Relaxed structures from a DFT study of a stack of La-doped HfO2/SiO2 on Si(001)

They can include metastable forms and reference structures, such as a clean host or a free molecule. Learned potentials proposed many of the starting structures, and made any amorphous part.

A periodic cell (H4Hf29La4O128Si122), relaxed in r2SCAN:
287
Lattice="10.8885 0 0 0 10.8885 0 -0.2157 0.2866 38.3443" pbc="T T T"
Si 7.344 1.5 0.14
Si 6.421 6.604 0.318
Si 3.555 9.48 0.284
Si 9.247 3.972 0.459
Si 4.289 4.352 0.508
Si 1.641 7.015 0.451
Si 9.943 10.039 0.492
Si 0.682 0.963 0.6
Si 5.524 2.628 1.488
Si 5.317 8.328 1.514
Si 10.874 8.211 1.646
Si 8.008 5.511 1.697
Si 2.497 0.041 1.766
Si 8.246 0.093 1.79
Si 10.753 2.783 1.812
Si 2.772 5.529 1.851
Si 4.032 1.419 2.93
Si 6.72 4.059 3.03
Si 9.439 6.88 2.982
Si 6.727 9.599 2.953
Si 1.312 4.148 3.074
Si 4.081 6.986 3.101
Si 9.438 1.487 3.24
Si 1.252 9.536 3.16
Si 5.36 0.061 4.342
Si 2.695 2.77 4.378
Si 5.397 5.504 4.383
Si 10.801 5.524 4.381
Si 8.082 8.236 4.353
Si 10.812 0.057 4.492
Si 8.045 2.821 4.518
Si 2.663 8.235 4.489
Si 4.011 4.162 5.748
Si 1.333 1.421 5.789
Si 6.68 1.408 5.789
Si 9.462 4.185 5.795
Si 1.274 6.855 5.786
Si 6.767 6.854 5.755
Si 4.034 9.618 5.784
Si 9.42 9.577 5.777
Si 5.343 2.799 7.137
Si 10.826 2.796 7.122
Si 2.642 5.491 7.127
Si 5.389 8.222 7.112
Si 10.805 8.236 7.133
Si 8.072 10.939 7.127
Si 2.679 0.067 7.164
Si 8.114 5.53 7.164
Si 4.004 1.446 8.524
Si 9.444 1.421 8.471
Si 1.29 4.144 8.498
Si 6.731 4.146 8.495
Si 4.015 6.862 8.475
Si 9.469 6.892 8.519
Si 1.294 9.585 8.505
Si 6.732 9.585 8.496
Si 5.395 0.085 9.85
Si 10.831 0.096 9.842
Si 2.62 2.783 9.873
Si 8.065 2.752 9.853
Si -0.051 5.522 9.851
Si 5.37 5.51 9.854
Si 2.658 8.203 9.86
Si 8.094 8.243 9.863
Si 9.463 4.123 11.141
Si 3.999 4.131 11.202
Si 6.74 6.871 11.217
Si 4.035 9.605 11.171
Si 9.453 9.641 11.18
Si 1.274 1.443 11.268
Si 6.701 1.427 11.291
Si 1.316 6.835 11.259
Si 8.1 5.427 12.498
Si 5.391 8.279 12.55
Si 10.815 8.279 12.503
Si 5.261 2.779 12.646
Si 10.768 2.84 12.602
Si 2.672 5.417 12.631
Si 2.705 10.951 12.554
Si 8.132 10.972 12.612
Si 9.484 6.822 13.762
Si 6.697 4.146 13.914
Si 4.053 6.875 13.869
Si 1.301 9.634 13.866
Si 9.426 1.503 14.009
Si 6.769 9.609 13.962
Si 3.902 1.411 14.106
Si 1.294 4.054 14.073
Si 0.311 0.458 15.108
Si 0.227 5.845 15.142
Si 7.94 7.91 15.109
Si 2.483 8.047 15.126
Si 5.634 5.785 15.213
Si 5.617 0.294 15.297
Si 7.77 2.616 15.334
Si 1.98 2.167 15.435
O 1.351 6.956 15.576
O 6.798 6.872 15.673
O 6.696 1.444 15.772
H 5.027 5.217 16.444
O 8.88 8.37 16.371
H 10.795 10.846 16.439
O 3.182 8.575 16.506
O 10.469 5.435 16.577
O 8.219 3.41 16.694
O 5.049 10.472 16.657
O 2.026 2.35 17.104
Si 3.795 9.772 17.389
O 2.638 10.826 17.701
Si 8.906 8.314 17.972
Si 8.14 3.96 18.213
Si 10.518 5.628 18.162
Si 1.912 1.245 18.326
O 7.239 5.302 18.366
O 7.424 7.971 18.508
O 9.428 9.742 18.468
O 0.364 0.819 18.634
O 9.881 7.104 18.574
O 9.623 4.403 18.72
O 1.111 5.595 18.802
O 4.319 9.158 18.795
O 7.516 2.793 19.117
O 5.189 6.692 19.097
Si 6.811 6.624 19.204
Si 10.308 10.679 19.461
O 2.586 1.677 19.727
Si 4.276 7.845 19.767
O 5.732 0.966 19.901
O 2.803 7.216 20.041
Si 2.052 5.772 20.109
O 3.214 4.653 20.154
Si 6.566 2.271 20.309
O 0.333 9.566 20.26
O 9.374 0.577 20.482
O 5.589 3.551 20.699
O 7.289 6.67 20.745
O 2.884 9.876 20.889
O 5.111 8.457 21.038
Hf 4.76 10.591 21.084
O 0.585 3.095 21.249
Si 4.27 4.284 21.329
O 1.058 5.659 21.413
La 9.933 7.405 21.483
Si 1.417 9.774 21.496
O 9.486 4.996 21.571
O 8.468 9.178 21.65
Hf 2.119 1.948 21.67
O 7.455 2.088 21.658
Si 0.039 4.407 21.973
O 4.925 5.556 22.085
O 1.082 0.298 22.245
Hf 8.366 0.273 22.157
O 3.934 0.941 22.339
Hf 6.789 8.287 22.328
O 3.45 3.411 22.408
O 1.086 8.536 22.433
O 6.315 10.397 22.39
La 7.335 4.584 22.508
O 7.832 6.798 23.152
O 9.634 0.547 23.589
O -0.004 4.142 23.556
O 2.648 6.803 23.689
O 10.22 7.411 23.762
O 5.295 8.124 23.834
O 1.958 1.985 23.935
Hf 4.491 6.362 23.923
O 5.791 2.58 24.076
Hf 4.001 1.774 24.212
O 7.575 9.112 24.341
Hf 1.156 7.857 24.443
O 6.209 5.166 24.475
Hf 0.485 0.799 24.564
O 1.361 9.903 24.948
Hf 8.646 7.472 24.976
O 4.17 10.818 25.01
Hf 5.87 9.731 25.253
O 0.802 6.028 25.447
Hf 10.717 4.288 25.523
O 8.999 5.476 25.574
O 10.385 2.159 25.742
Hf 5.991 3.68 25.789
O 4.182 5.848 25.86
O 4.207 2.686 26.178
O 9.856 8.461 26.247
O 2.253 7.924 26.301
O 7.703 2.982 26.412
O 4.814 8.673 26.566
Hf 2.779 9.869 26.561
O 6.668 10.903 26.638
O 1.889 0.873 26.707
O 1.533 3.985 26.806
Hf 2.322 5.927 26.786
O 7.43 7.395 26.819
Hf 9.163 1.982 27.439
O 6.317 5.041 27.363
Hf 5.396 6.862 27.351
O 9.882 4.094 27.534
Hf 8.304 5.452 27.541
O 9.684 10.909 27.73
Hf 3.181 1.985 27.816
O 4.065 10.895 27.942
Hf 9.01 8.79 27.997
O 3.796 5.956 28.294
O 1.08 6.132 28.404
O 1.724 9.561 28.411
Hf 6.148 0.35 28.522
O 9.238 6.81 28.691
O -0.145 2.14 28.806
Hf 0.672 4.056 28.806
O 7.613 1.78 28.942
O 5.038 2.13 29.045
O 7.413 9.608 29.021
O 2.515 3.388 29.154
Hf 0.352 11.057 29.15
O 5.777 7.232 29.292
O 8.036 4.644 29.429
O 10.35 9.162 29.487
O 2.267 0.923 29.573
Hf 1.15 7.733 29.698
O 3.212 8.018 29.815
Hf 3.249 10.038 29.967
Hf 6.701 3.293 30.129
O 5.255 10.222 30.142
Hf 4.13 6.174 30.241
O 5.106 4.435 30.522
Hf 6.465 8.634 30.626
O -0.054 4.643 30.655
O 2.174 5.797 30.839
Hf 9.083 5.896 30.811
O 8.103 7.621 30.896
O -0.17 7.149 31.024
La 3.587 2.349 31.144
O -0.086 0.529 31.16
O 1.497 9.25 31.19
O 6.11 2.009 31.648
O 1.184 2.907 31.74
O 5.112 7.442 31.743
O 7.857 4.273 31.841
Si 1.342 4.687 31.799
O 3.354 10.89 31.86
La 9.768 8.972 31.986
Si 0.056 1.79 32.172
O 9.446 2.341 32.288
O 2.948 4.311 32.539
O 7.245 9.599 32.452
O 9.257 6.544 32.929
Si 8.486 3.39 33.055
Hf 2.29 9.696 33.057
O 0.666 5.239 33.152
Si 6.032 1.969 33.273
Si 4.631 7.44 33.309
O 3.098 7.929 33.352
O 4.825 3.041 33.614
O 0.534 1.33 33.677
O 4.801 5.868 33.742
O 5.768 0.464 33.806
Si 3.98 4.456 33.776
O 7.387 2.556 33.902
Si 10.146 5.61 33.869
O 0.303 9.726 33.869
Si 6.477 9.866 33.865
O 9.331 4.225 34.128
O 5.501 8.57 34.094
O 3.066 10.66 34.617
Si 0.051 11.087 34.766
O 9.43 0.54 35.249
O 3.258 4.454 35.194
O 7.404 9.889 35.209
O 10.505 6.194 35.327
Si 2.625 0.406 36.007
O 2.757 2.024 36.019
O 1.003 11.007 36.074
Si 8.251 10.823 36.225
Si 2.5 3.583 36.308
O 0.95 4.065 36.315
Si 0.096 5.411 36.654
O 7.257 0.982 37.016
O 3.475 10.642 37.239
H 6.844 7.409 37.426
O 9.05 9.965 37.355
O 9.694 4.988 37.514
O 0.969 6.477 37.477
H 0.824 1.809 37.632
O 3.147 3.941 37.725
O 8.023 3.119 38.199
O 5.09 5.754 38.194
O 2.415 8.476 38.226

A periodic cell (H4Hf29La4O128Si122), relaxed in HSE06:
287
Lattice="10.8885 0 0 0 10.8885 0 -0.2157 0.2866 38.3443" pbc="T T T"
Si 7.346 1.5 0.163
Si 6.423 6.605 0.34
Si 3.55 9.473 0.302
Si 9.244 3.968 0.472
Si 4.3 4.352 0.529
Si 1.634 7.016 0.472
Si 9.936 10.034 0.527
Si 0.675 0.95 0.634
Si 5.53 2.625 1.507
Si 5.311 8.325 1.532
Si 8.011 5.51 1.712
Si 10.876 8.211 1.673
Si 2.498 0.034 1.786
Si 8.242 0.094 1.813
Si 10.746 2.779 1.829
Si 2.77 5.524 1.863
Si 4.033 1.417 2.942
Si 6.723 4.058 3.043
Si 9.438 6.878 2.997
Si 6.72 9.597 2.966
Si 1.31 4.144 3.084
Si 4.077 6.984 3.112
Si 1.253 9.536 3.18
Si 9.435 1.487 3.258
Si 5.358 0.06 4.352
Si 2.694 2.767 4.383
Si 5.396 5.503 4.387
Si 10.801 5.522 4.389
Si 8.079 8.235 4.359
Si 10.811 0.059 4.502
Si 8.043 2.821 4.531
Si 2.662 8.232 4.501
Si 4.01 4.161 5.749
Si 1.333 1.421 5.794
Si 6.677 1.407 5.794
Si 9.462 4.185 5.8
Si 1.272 6.853 5.791
Si 6.765 6.853 5.757
Si 4.033 9.617 5.789
Si 9.418 9.577 5.779
Si 5.34 2.799 7.135
Si 10.825 2.796 7.121
Si 2.642 5.49 7.125
Si 5.388 8.221 7.111
Si 10.803 8.236 7.131
Si 8.07 10.939 7.126
Si 2.678 0.066 7.164
Si 8.113 5.531 7.162
Si 4.002 1.447 8.519
Si 9.443 1.421 8.466
Si 1.288 4.144 8.492
Si 6.73 4.147 8.488
Si 4.014 6.862 8.469
Si 9.466 6.894 8.513
Si 1.292 9.585 8.498
Si 6.73 9.585 8.49
Si 5.394 0.087 9.837
Si 10.831 0.097 9.832
Si 8.063 2.752 9.841
Si -0.052 5.524 9.839
Si 5.37 5.511 9.843
Si 2.656 8.203 9.849
Si 2.617 2.783 9.863
Si 8.092 8.245 9.852
Si 9.463 4.126 11.123
Si 3.998 4.133 11.185
Si 1.314 6.836 11.244
Si 6.739 6.872 11.203
Si 4.033 9.607 11.152
Si 9.451 9.642 11.164
Si 1.271 1.444 11.256
Si 6.698 1.428 11.276
Si 8.1 5.428 12.478
Si 5.39 8.283 12.526
Si 10.812 8.279 12.483
Si 2.705 10.953 12.533
Si 5.257 2.779 12.625
Si 10.766 2.844 12.582
Si 2.671 5.419 12.609
Si 8.133 10.976 12.591
Si 9.484 6.822 13.743
Si 4.048 6.881 13.841
Si 1.297 9.638 13.836
Si 6.692 4.148 13.886
Si 6.768 9.612 13.933
Si 9.423 1.51 13.984
Si 1.296 4.054 14.046
Si 3.901 1.412 14.081
Si 0.313 0.469 15.072
Si 0.233 5.844 15.115
Si 7.932 7.91 15.078
Si 2.479 8.055 15.096
Si 5.626 5.787 15.176
Si 5.618 0.295 15.269
Si 7.763 2.62 15.308
Si 1.983 2.169 15.405
O 1.352 6.96 15.537
O 6.787 6.875 15.628
O 6.694 1.445 15.739
O 8.861 8.365 16.346
H 5.022 5.222 16.409
H -0.09 10.859 16.403
O 3.171 8.593 16.472
O 10.491 5.426 16.552
O 5.053 10.464 16.623
O 8.206 3.423 16.662
O 2.026 2.349 17.073
Si 3.798 9.776 17.359
O 2.66 10.843 17.679
Si 8.913 8.306 17.943
Si 10.522 5.625 18.134
Si 8.132 3.969 18.18
Si 1.915 1.251 18.3
O 7.24 5.313 18.352
O 9.452 9.73 18.425
O 9.887 7.099 18.538
O 7.441 7.975 18.507
O 0.373 0.806 18.598
O 9.615 4.407 18.687
O 1.109 5.595 18.784
O 4.315 9.157 18.763
O 7.497 2.804 19.075
O 5.2 6.707 19.083
Si 6.818 6.633 19.194
Si 10.314 10.672 19.424
O 2.567 1.687 19.708
Si 4.279 7.855 19.747
O 5.701 1.004 19.89
O 2.81 7.217 20.011
O 3.21 4.659 20.132
Si 2.052 5.779 20.084
O 0.327 9.569 20.247
Si 6.556 2.298 20.278
O 9.361 0.569 20.424
O 5.599 3.589 20.675
O 7.288 6.669 20.738
O 2.879 9.881 20.865
O 5.112 8.476 21.015
Hf 4.751 10.604 21.063
O 0.587 3.108 21.264
Si 4.267 4.3 21.306
O 1.062 5.674 21.39
La 9.941 7.422 21.499
Si 1.415 9.781 21.475
O 7.457 2.116 21.615
O 9.5 5.02 21.592
Hf 2.124 1.957 21.66
O 8.481 9.181 21.662
Si 0.055 4.427 21.978
Hf 8.364 0.293 22.106
O 4.904 5.575 22.064
O 1.078 0.304 22.221
O 3.918 0.92 22.347
Hf 6.786 8.311 22.331
O 6.333 10.41 22.328
O 3.469 3.403 22.373
La 7.324 4.634 22.444
O 1.088 8.55 22.421
O 7.818 6.809 23.156
O 9.618 0.577 23.546
O 0.034 4.174 23.562
O 2.645 6.816 23.698
O 10.214 7.455 23.765
O 5.29 8.13 23.827
O 1.958 1.979 23.917
Hf 4.485 6.365 23.919
O 5.794 2.478 24.108
Hf 3.991 1.732 24.232
O 7.552 9.112 24.345
O 6.164 5.099 24.421
Hf 1.158 7.88 24.44
Hf 0.46 0.809 24.52
Hf 8.643 7.483 24.982
O 1.339 9.93 24.955
O 4.166 10.786 25.037
Hf 5.869 9.71 25.297
Hf 10.723 4.307 25.525
O 0.789 6.06 25.452
O 9 5.488 25.579
O 10.397 2.159 25.736
Hf 6.014 3.634 25.765
O 4.177 5.895 25.862
O 4.219 2.678 26.189
O 2.232 7.953 26.296
O 9.822 8.48 26.263
O 7.729 2.977 26.417
O 4.809 8.656 26.593
Hf 2.773 9.885 26.579
O 1.928 0.878 26.738
O 6.667 10.882 26.673
O 1.523 4.031 26.802
Hf 2.316 5.961 26.785
O 7.42 7.385 26.819
O 6.316 5.028 27.326
Hf 9.183 1.982 27.448
Hf 5.396 6.846 27.363
O 9.888 4.096 27.538
Hf 8.298 5.442 27.539
Hf 3.221 1.967 27.846
O 9.691 10.913 27.765
Hf 9.014 8.787 28.025
O 4.08 10.874 27.975
O 3.79 5.963 28.299
O 1.089 6.147 28.415
O 1.736 9.562 28.445
Hf 6.163 0.331 28.558
O 9.227 6.802 28.697
O -0.125 2.143 28.805
Hf 0.691 4.062 28.799
O 7.618 1.78 28.952
O 5.047 2.107 29.078
O 7.419 9.592 29.052
O 2.524 3.375 29.151
Hf 0.36 11.061 29.178
O 5.78 7.213 29.312
O 8.023 4.645 29.43
O 10.362 9.159 29.506
O 2.282 0.92 29.598
Hf 1.159 7.737 29.722
O 3.215 8.01 29.856
Hf 3.258 10.034 29.991
Hf 6.703 3.287 30.145
Hf 4.133 6.164 30.248
O 5.266 10.197 30.17
O 5.102 4.419 30.527
O -0.044 4.631 30.655
Hf 6.469 8.609 30.654
Hf 9.092 5.889 30.807
O 2.181 5.767 30.851
O 8.116 7.613 30.915
O -0.168 7.138 31.027
O -0.09 0.534 31.178
La 3.583 2.353 31.162
O 1.498 9.249 31.217
O 6.1 2.01 31.665
O 1.185 2.898 31.763
O 7.866 4.266 31.841
Si 1.338 4.672 31.808
O 5.118 7.415 31.767
O 3.352 10.894 31.877
La 9.778 8.945 32.006
Si 0.053 1.787 32.195
O 9.448 2.345 32.312
O 7.269 9.578 32.483
O 2.946 4.295 32.562
O 9.272 6.55 32.939
Si 8.483 3.393 33.065
Hf 2.297 9.701 33.079
O 0.657 5.225 33.157
Si 6.031 1.963 33.287
Si 4.638 7.43 33.332
O 3.116 7.941 33.376
O 4.822 3.028 33.633
O 0.521 1.32 33.698
O 5.79 0.453 33.813
Si 3.976 4.442 33.797
O 4.79 5.858 33.77
O 7.381 2.565 33.909
Si 10.147 5.608 33.88
O 0.303 9.721 33.884
Si 6.493 9.854 33.887
O 9.315 4.236 34.138
O 5.518 8.556 34.109
O 3.059 10.673 34.639
Si 0.047 11.075 34.785
O 3.258 4.434 35.213
O 7.397 9.882 35.244
O 9.427 0.516 35.275
O 10.513 6.181 35.338
Si 2.616 0.403 36.032
O 2.743 2.018 36.063
O 0.997 10.999 36.091
Si 2.504 3.58 36.339
Si 8.25 10.813 36.257
O 0.961 4.073 36.357
Si 0.093 5.412 36.675
O 7.261 0.976 37.046
O 3.465 10.632 37.258
H 6.841 7.414 37.447
O 9.045 9.961 37.392
O 9.691 4.979 37.527
O 0.941 6.492 37.502
H 0.808 1.784 37.66
O 3.168 3.938 37.744
O 8.016 3.12 38.221
O 5.098 5.754 38.222
O 2.414 8.468 38.252
